Relaxed surfaces of CsHf2Ge2As2 (I4/mmm)

Miller indices refer to the conventional cell with roughly a = 3.8 Å, c = 21.3 Å. A slab's termination, or an adsorbate's site, needn't be the most stable one. Unless it was free, the lattice is the bulk crystal's, which may come from another functional.

A (001) slab (4 As, 2 Cs, 4 Ge and 4 Hf atoms), relaxed in r2SCAN+rVV10:
14
Lattice="5.1015 0 0 0 5.1015 0 0 0 28.5446" pbc="T T F"
Cs 0 0 8.44
As 2.551 0 10.976
As 0 2.551 10.976
Hf 2.551 2.551 11.997
Hf 0 0 12.077
Ge 1.279 1.275 14.272
Ge 3.822 1.275 14.272
Ge 1.279 3.826 14.272
Ge 3.822 3.826 14.272
Hf 2.551 0 16.548
Hf 0 2.551 16.468
As 0 0 17.568
As 2.551 2.551 17.569
Cs 0 2.551 20.105
